Relaxed structures: Pm-3m MgAu(100) on C2/m MgMoO4(110)

9 cells of MgAu(100) on 2 of MgMoO4(110), with [021] along [001]; the film is strained by +2.7% and −3.7% in the plane and +1.1% along its normal. The learned potential PET-MAD placed the film on the substrate, for up to three pairs of terminations. DFT then relaxed up to 6 Å on each side of the interface, with the rest of the substrate held and the rest of the film rigid, and the same atoms of each slab alone.

The strained slab of Pm-3m MgAu(100) alone (36 Au and 36 Mg atoms), relaxed in r2SCAN+rVV10:
72
Lattice="1.5586 6.8432 0 -13.7734 0 0 0 0 25.6" pbc="T T F"
Mg -4.853 0.753 7.156
Mg -1.619 1.513 7.156
Mg -12.158 2.273 7.156
Mg -8.924 3.034 7.156
Mg -5.69 3.794 7.156
Mg -2.456 4.554 7.156
Mg 0.778 5.315 7.156
Mg -9.762 6.075 7.156
Mg -6.528 6.835 7.156
Au -13.356 0.372 8.656
Au -10.122 1.133 8.656
Au -6.888 1.893 8.656
Au -3.654 2.653 8.656
Au -0.42 3.414 8.656
Au -10.96 4.174 8.656
Au -7.726 4.934 8.656
Au -4.492 5.695 8.656
Au -1.258 6.455 8.656
Mg -4.852 0.752 10.359
Mg -1.618 1.512 10.359
Mg -12.157 2.273 10.359
Mg -8.923 3.033 10.359
Mg -5.69 3.793 10.359
Mg -2.456 4.554 10.359
Mg 0.778 5.314 10.359
Mg -9.761 6.074 10.359
Mg -6.527 6.835 10.359
Au -13.355 0.371 11.998
Au -10.121 1.132 11.998
Au -6.887 1.892 11.998
Au -3.653 2.652 11.998
Au -0.419 3.413 11.998
Au -10.959 4.173 11.998
Au -7.725 4.933 11.998
Au -4.491 5.694 11.998
Au -1.257 6.454 11.998
Mg -4.85 0.75 13.622
Mg -1.616 1.511 13.622
Mg -12.156 2.271 13.622
Mg -8.922 3.032 13.622
Mg -5.688 3.792 13.622
Mg -2.454 4.552 13.622
Mg 0.78 5.313 13.622
Mg -9.759 6.073 13.622
Mg -6.526 6.833 13.622
Au -13.354 0.371 15.247
Au -10.12 1.131 15.247
Au -6.886 1.892 15.247
Au -3.652 2.652 15.247
Au -0.418 3.413 15.247
Au -10.958 4.173 15.247
Au -7.724 4.933 15.247
Au -4.49 5.694 15.247
Au -1.256 6.454 15.247
Mg -4.854 0.75 16.961
Mg -1.62 1.51 16.961
Mg -12.16 2.271 16.961
Mg -8.926 3.031 16.961
Mg -5.692 3.791 16.961
Mg -2.458 4.552 16.961
Mg 0.776 5.312 16.961
Mg -9.764 6.072 16.961
Mg -6.53 6.833 16.961
Au -13.359 0.37 18.446
Au -10.125 1.13 18.446
Au -6.892 1.891 18.446
Au -3.658 2.651 18.446
Au -0.424 3.411 18.446
Au -10.963 4.172 18.446
Au -7.729 4.932 18.446
Au -4.495 5.692 18.446
Au -1.261 6.453 18.446

The interface (36 Au, 60 Mg, 24 Mo and 96 O atoms), relaxed in r2SCAN+rVV10:
216
Lattice="1.5586 6.8432 0 -13.7734 0 0 0 0 46.08" pbc="T T F"
O -8.261 4.83 6.931
O -1.375 4.83 6.931
O -8.611 0.81 7.162
O -1.724 0.81 7.162
O -6.587 2.544 7.186
O 0.299 2.544 7.186
O -11.443 0.213 7.423
O -4.556 0.213 7.423
Mg -8.633 2.883 7.391
Mg -1.746 2.883 7.391
O -10.639 3.111 7.362
O -3.753 3.111 7.362
O -12.357 5.367 7.366
O -5.47 5.367 7.366
Mg -13.455 0.488 7.558
Mg -6.568 0.488 7.558
Mo -8.282 6.407 7.712
Mo -1.395 6.407 7.712
Mo -12.217 3.679 7.863
Mo -5.33 3.679 7.863
O -8.772 3.067 9.361
O -1.885 3.067 9.361
O -7.988 6.157 9.42
O -1.101 6.157 9.42
O -13.155 0.652 9.517
O -6.268 0.652 9.517
O -12.422 3.63 9.596
O -5.536 3.63 9.596
Mo -9.012 2.995 11.079
Mo -2.126 2.995 11.079
Mo -12.897 0.252 11.187
Mo -6.01 0.252 11.187
O -9.775 6.378 11.431
O -2.888 6.378 11.431
O -10.59 3.532 11.542
O -3.703 3.532 11.542
O -5.69 5.842 11.547
O 1.197 5.842 11.547
Mg -7.749 6.198 11.455
Mg -0.863 6.198 11.455
O -8.863 1.319 11.563
O -1.976 1.319 11.563
Mg -12.572 3.787 11.629
Mg -5.685 3.787 11.629
O -7.788 4.106 11.884
O -0.901 4.106 11.884
O -12.881 1.812 12.085
O -5.995 1.812 12.085
O -7.569 6.262 13.56
O -0.682 6.262 13.56
O -12.662 3.969 13.761
O -5.776 3.969 13.761
Mg -7.879 4.287 14.016
Mg -0.992 4.287 14.016
O -7.87 2.239 14.125
O -0.983 2.239 14.125
O -10.666 1.673 14.248
O -3.779 1.673 14.248
Mg -12.694 1.882 14.169
Mg -5.808 1.882 14.169
O -9.87 4.514 14.222
O -2.984 4.514 14.222
O -11.593 6.76 14.16
O -4.707 6.76 14.16
Mo -9.094 0.965 14.491
Mo -2.208 0.965 14.491
Mo -11.466 5.067 14.631
Mo -4.579 5.067 14.631
O -7.916 4.522 16.017
O -1.029 4.522 16.017
O -8.836 0.556 16.163
O -1.949 0.556 16.163
O -12.446 2.078 16.185
O -5.559 2.078 16.185
O -11.808 4.955 16.331
O -4.921 4.955 16.331
Mo -8.258 4.41 17.717
Mo -1.371 4.41 17.717
Mo -12.188 1.669 17.857
Mo -5.301 1.669 17.857
O -10.616 0.961 18.1
O -3.729 0.961 18.1
O -9.853 4.963 18.125
O -2.967 4.963 18.125
O -13.412 0.395 18.222
O -6.526 0.395 18.222
Mg -8.588 0.752 18.179
Mg -1.701 0.752 18.179
O -8.13 2.718 18.188
O -1.243 2.718 18.188
Mg -11.845 5.19 18.332
Mg -4.958 5.19 18.332
O -7.061 5.509 18.587
O -0.174 5.509 18.587
O -12.154 3.215 18.788
O -5.268 3.215 18.788
O -8.401 0.822 20.263
O -1.514 0.822 20.263
O -11.936 5.372 20.464
O -5.049 5.372 20.464
Mg -7.149 5.689 20.741
Mg -0.262 5.689 20.738
O -12.438 1.309 20.82
O -5.549 1.307 20.813
O -7.151 3.636 20.807
O -0.261 3.637 20.803
O -9.14 5.935 20.799
O -2.25 5.935 20.809
Mg -11.973 3.273 20.876
Mg -5.088 3.273 20.882
O -9.944 3.084 20.964
O -3.053 3.084 20.966
Mo -8.372 2.371 21.18
Mo -1.482 2.372 21.178
Mo -10.71 6.469 21.289
Mo -3.823 6.47 21.291
O -7.314 5.877 22.746
O -8.094 1.966 22.846
O -1.195 1.964 22.843
O -0.413 5.841 22.756
O -11.793 3.367 22.91
O -4.91 3.363 22.906
O -10.944 6.36 23.008
O -4.055 6.371 23.01
Mo -7.502 5.801 24.478
Mo -0.606 5.792 24.486
Mo -11.475 3.073 24.597
Mo -4.585 3.078 24.598
Mg -7.85 2.143 24.835
Mg -0.974 2.145 24.827
O -9.877 2.407 24.847
O -2.981 2.412 24.837
O -7.35 4.104 24.944
O -0.457 4.1 24.993
O -9.07 6.378 25.006
O -2.172 6.38 25.001
Mg -11.063 6.597 24.997
Mg -4.182 6.6 25.004
O -7.799 0.078 25.144
O -0.909 0.08 25.149
O -12.681 1.818 25.137
O -5.791 1.822 25.149
O -11.465 4.646 25.432
O -4.576 4.641 25.421
Au -3.157 0.087 27.863
Au 0.182 0.844 27.89
Au -10.271 1.611 27.85
Au -7.244 2.35 27.903
Au -3.809 3.084 27.915
Au -0.753 3.757 27.856
Au -11.128 4.723 27.895
Au -7.969 5.389 27.897
Au -4.678 6.214 27.959
Mg -12.37 2.755 29.328
Mg 0.494 5.756 29.305
Mg -8.338 0.437 29.427
Mg -5.105 1.257 29.429
Mg -1.866 1.923 29.43
Mg -9.19 3.514 29.426
Mg -5.925 4.242 29.358
Mg -2.674 5.018 29.422
Mg -9.979 6.59 29.39
Au -3.052 0.063 31.143
Au 0.176 0.84 31.105
Au -10.37 1.596 31.14
Au -7.129 2.37 31.127
Au -3.901 3.133 31.139
Au -0.626 3.87 31.119
Au -11.25 4.662 31.088
Au -7.956 5.389 31.146
Au -4.752 6.15 31.131
Mg -8.33 0.465 32.741
Mg -5.095 1.214 32.733
Mg -1.856 1.981 32.732
Mg -12.394 2.739 32.728
Mg -9.186 3.506 32.731
Mg -5.933 4.257 32.745
Mg -2.69 5.015 32.738
Mg 0.538 5.784 32.732
Mg -10.012 6.532 32.726
Au -3.06 0.077 34.368
Au 0.174 0.838 34.368
Au -10.365 1.598 34.368
Au -7.131 2.359 34.368
Au -3.897 3.119 34.368
Au -0.663 3.879 34.368
Au -11.203 4.64 34.368
Au -7.969 5.4 34.368
Au -4.735 6.16 34.368
Mg -8.331 0.459 35.987
Mg -5.097 1.22 35.987
Mg -1.864 1.98 35.987
Mg -12.403 2.74 35.987
Mg -9.169 3.501 35.987
Mg -5.935 4.261 35.987
Mg -2.701 5.021 35.987
Mg 0.533 5.782 35.987
Mg -10.007 6.542 35.987
Au -3.062 0.079 37.691
Au 0.172 0.839 37.691
Au -10.367 1.6 37.691
Au -7.133 2.36 37.691
Au -3.899 3.12 37.691
Au -0.665 3.881 37.691
Au -11.205 4.641 37.691
Au -7.971 5.402 37.691
Au -4.737 6.162 37.691
Mg -8.335 0.46 39.187
Mg -5.101 1.221 39.187
Mg -1.867 1.981 39.187
Mg -12.407 2.742 39.187
Mg -9.173 3.502 39.187
Mg -5.939 4.262 39.187
Mg -2.705 5.023 39.187
Mg 0.529 5.783 39.187
Mg -10.011 6.543 39.187

The strained slab of Pm-3m MgAu(100) alone (36 Au and 36 Mg atoms), relaxed in r2SCAN+rVV10:
72
Lattice="1.5586 6.8432 0 -13.7734 0 0 0 0 25.6" pbc="T T F"
Au -3.053 0.079 7.157
Au 0.181 0.839 7.157
Au -10.359 1.599 7.157
Au -7.125 2.36 7.157
Au -3.891 3.12 7.157
Au -0.657 3.881 7.157
Au -11.197 4.641 7.157
Au -7.963 5.401 7.157
Au -4.729 6.162 7.157
Mg -8.322 0.459 8.646
Mg -5.088 1.219 8.646
Mg -1.855 1.979 8.646
Mg -12.394 2.74 8.646
Mg -9.16 3.5 8.646
Mg -5.926 4.261 8.646
Mg -2.692 5.021 8.646
Mg 0.542 5.781 8.646
Mg -9.998 6.542 8.646
Au -3.052 0.078 10.385
Au 0.182 0.839 10.385
Au -10.357 1.599 10.385
Au -7.123 2.359 10.385
Au -3.889 3.12 10.385
Au -0.656 3.88 10.385
Au -11.195 4.641 10.385
Au -7.961 5.401 10.385
Au -4.727 6.161 10.385
Mg -8.321 0.458 11.993
Mg -5.087 1.218 11.993
Mg -1.853 1.979 11.993
Mg -12.392 2.739 11.993
Mg -9.158 3.499 11.993
Mg -5.925 4.26 11.993
Mg -2.691 5.02 11.993
Mg 0.543 5.78 11.993
Mg -9.996 6.541 11.993
Au -3.05 0.077 13.626
Au 0.184 0.837 13.626
Au -10.355 1.598 13.626
Au -7.121 2.358 13.626
Au -3.887 3.118 13.626
Au -0.653 3.879 13.626
Au -11.193 4.639 13.626
Au -7.959 5.399 13.626
Au -4.725 6.16 13.626
Mg -8.321 0.459 15.245
Mg -5.087 1.219 15.245
Mg -1.853 1.979 15.245
Mg -12.393 2.74 15.245
Mg -9.159 3.5 15.245
Mg -5.925 4.26 15.245
Mg -2.691 5.021 15.245
Mg 0.543 5.781 15.245
Mg -9.997 6.541 15.245
Au -3.052 0.079 16.95
Au 0.182 0.839 16.95
Au -10.357 1.599 16.95
Au -7.123 2.36 16.95
Au -3.889 3.12 16.95
Au -0.655 3.88 16.95
Au -11.195 4.641 16.95
Au -7.961 5.401 16.95
Au -4.727 6.161 16.95
Mg -8.325 0.46 18.445
Mg -5.091 1.22 18.445
Mg -1.857 1.981 18.445
Mg -12.397 2.741 18.445
Mg -9.163 3.502 18.445
Mg -5.929 4.262 18.445
Mg -2.695 5.022 18.445
Mg 0.539 5.782 18.445
Mg -10 6.543 18.445
